Relaxed structures from a DFT study of Ru(dmbd)(CO)3 adsorbed on Al-terminated RuAl(100) precovered with 4.3 C2H5 per nm²

They can include metastable forms and reference structures, such as a clean host or a free molecule. Learned potentials proposed many of the starting structures, and made any amorphous part.

A slab (Al72C23H45O3Ru55), relaxed in rev-vdW-DF2 with the first 72 atoms held:
198
Lattice="12.6974 0 0 0 12.6974 0 0 0 32.5" pbc="T T F"
Al 0 0 6
Al 4.233 0 6
Al 8.465 0 6
Al 2.116 2.116 6
Al 6.349 2.116 6
Al 10.581 2.116 6
Al 0 4.233 6
Al 4.233 4.233 6
Al 8.465 4.233 6
Al 2.116 6.349 6
Al 6.349 6.349 6
Al 10.581 6.349 6
Al 0 8.465 6
Al 4.233 8.465 6
Al 8.465 8.465 6
Al 2.116 10.581 6
Al 6.349 10.581 6
Al 10.581 10.581 6
Ru 2.116 0 7.496
Ru 6.349 0 7.496
Ru 10.581 0 7.496
Ru 0 2.116 7.496
Ru 4.233 2.116 7.496
Ru 8.465 2.116 7.496
Ru 2.116 4.233 7.496
Ru 6.349 4.233 7.496
Ru 10.581 4.233 7.496
Ru 0 6.349 7.496
Ru 4.233 6.349 7.496
Ru 8.465 6.349 7.496
Ru 2.116 8.465 7.496
Ru 6.349 8.465 7.496
Ru 10.581 8.465 7.496
Ru 0 10.581 7.496
Ru 4.233 10.581 7.496
Ru 8.465 10.581 7.496
Al 0 0 8.993
Al 4.233 0 8.993
Al 8.465 0 8.993
Al 2.116 2.116 8.993
Al 6.349 2.116 8.993
Al 10.581 2.116 8.993
Al 0 4.233 8.993
Al 4.233 4.233 8.993
Al 8.465 4.233 8.993
Al 2.116 6.349 8.993
Al 6.349 6.349 8.993
Al 10.581 6.349 8.993
Al 0 8.465 8.993
Al 4.233 8.465 8.993
Al 8.465 8.465 8.993
Al 2.116 10.581 8.993
Al 6.349 10.581 8.993
Al 10.581 10.581 8.993
Ru 2.116 0 10.489
Ru 6.349 0 10.489
Ru 10.581 0 10.489
Ru 0 2.116 10.489
Ru 4.233 2.116 10.489
Ru 8.465 2.116 10.489
Ru 2.116 4.233 10.489
Ru 6.349 4.233 10.489
Ru 10.581 4.233 10.489
Ru 0 6.349 10.489
Ru 4.233 6.349 10.489
Ru 8.465 6.349 10.489
Ru 2.116 8.465 10.489
Ru 6.349 8.465 10.489
Ru 10.581 8.465 10.489
Ru 0 10.581 10.489
Ru 4.233 10.581 10.489
Ru 8.465 10.581 10.489
Al 0.002 4.237 11.948
Al 4.232 0 11.953
Al 8.467 0.001 11.952
Al 2.125 2.116 11.98
Al 6.344 2.124 11.981
Al 10.579 2.111 11.963
Al 4.237 4.235 11.958
Al 8.461 4.235 11.957
Al 6.35 6.34 11.99
Al 2.115 6.357 12.001
Al 10.578 6.359 11.989
Al 0.004 8.466 11.967
Al 4.226 8.462 11.957
Al 8.47 8.461 11.958
Al 2.104 10.578 11.993
Al 6.348 10.581 11.963
Al 10.588 10.57 11.984
Al -0.001 12.693 11.955
Ru 2.119 0.01 13.507
Ru 6.351 0.025 13.506
Ru 0.029 2.114 13.498
Ru 4.232 2.114 13.51
Ru 8.438 2.115 13.516
Ru 2.116 4.227 13.496
Ru 6.353 4.233 13.52
Ru 10.581 4.257 13.492
Ru 8.466 6.346 13.529
Ru 12.694 6.35 13.514
Ru 4.232 6.353 13.515
Ru 6.348 8.438 13.501
Ru 2.119 8.468 13.543
Ru 10.582 8.458 13.528
Ru 4.201 10.58 13.505
Ru 8.492 10.583 13.509
Ru 12.693 10.582 13.521
Ru 10.577 12.667 13.518
Al 0.004 0.002 14.75
Al 10.585 2.12 14.72
Al 0.003 4.232 14.739
Al 4.229 4.234 14.739
Al 6.345 10.58 14.72
Al 8.468 4.23 14.764
Al 0.003 8.462 14.767
Al 4.233 8.466 14.772
Al 8.462 8.463 14.759
Al 4.234 12.695 14.754
Al 8.46 12.696 14.77
Al 6.325 2.131 15.044
Al 2.116 6.325 15.044
Al 6.346 6.334 15.045
Al 2.141 2.123 15.051
Al 10.582 6.351 15.058
Al 2.086 10.607 15.054
Al 10.599 10.554 15.06
C 2.027 6.136 17.05
C 2.07 10.944 17.048
C 6.337 1.978 17.055
C 2.148 2.193 17.069
C 10.524 6.179 17.075
C 6.239 6.437 17.065
C 10.526 10.468 17.08
H 7.656 0.224 17.159
H 8.917 4.673 17.194
H 4.564 7.854 17.152
H 8.918 8.972 17.227
H 1.438 11.842 17.199
H 3.996 12.002 17.21
H 1.33 5.3 17.26
H 5.39 1.489 17.353
H 2.769 3.061 17.366
H 0.218 3.183 17.426
H 10.553 4.003 17.361
H 5.694 5.54 17.42
H 3.007 5.784 17.427
H 0.656 7.806 17.439
H 6.16 8.599 17.41
H 11.364 9.828 17.417
H 2.687 1.308 17.454
H 0.145 1.418 17.531
H 8.466 1.762 17.543
H 6.287 2.99 17.497
H 11.549 6.297 17.471
H 7.261 6.357 17.481
H 9.953 7.035 17.481
H 8.377 10.637 17.493
H 10.742 11.472 17.492
C 9.93 4.878 17.616
C 5.565 7.693 17.615
H 1.54 10.131 17.57
H 4.077 10.29 17.646
C 7.515 1.213 17.656
C 9.217 9.946 17.676
C 3.429 11.181 17.707
C 0.786 2.291 17.759
C 1.595 7.37 17.839
H 2.353 8.166 17.785
H 7.39 0.977 18.729
H 9.792 4.875 18.711
H 5.37 7.661 18.702
H 9.268 9.767 18.764
H 3.358 11.475 18.767
H 0.861 2.358 18.858
H 1.414 7.161 18.907
H 7.086 4.567 19.076
H 7.772 3.047 19.832
O 4.441 1.163 19.976
C 7.254 3.994 19.99
O 3.826 5.85 20.109
H 7.224 6.656 20.203
C 4.835 2.117 20.491
C 4.467 5.016 20.587
C 7.676 6.253 21.12
H 8.754 6.487 21.081
C 7.491 4.762 21.186
Ru 5.568 3.657 21.375
H 7.792 2.027 21.53
H 7.25 6.782 21.982
C 7.276 2.604 22.3
C 7.499 4.025 22.413
C 4.506 3.6 22.971
H 7.13 2.058 23.235
C 7.689 4.676 23.754
H 7.257 5.683 23.808
O 3.901 3.556 23.954
H 8.766 4.761 23.973
H 7.242 4.064 24.549
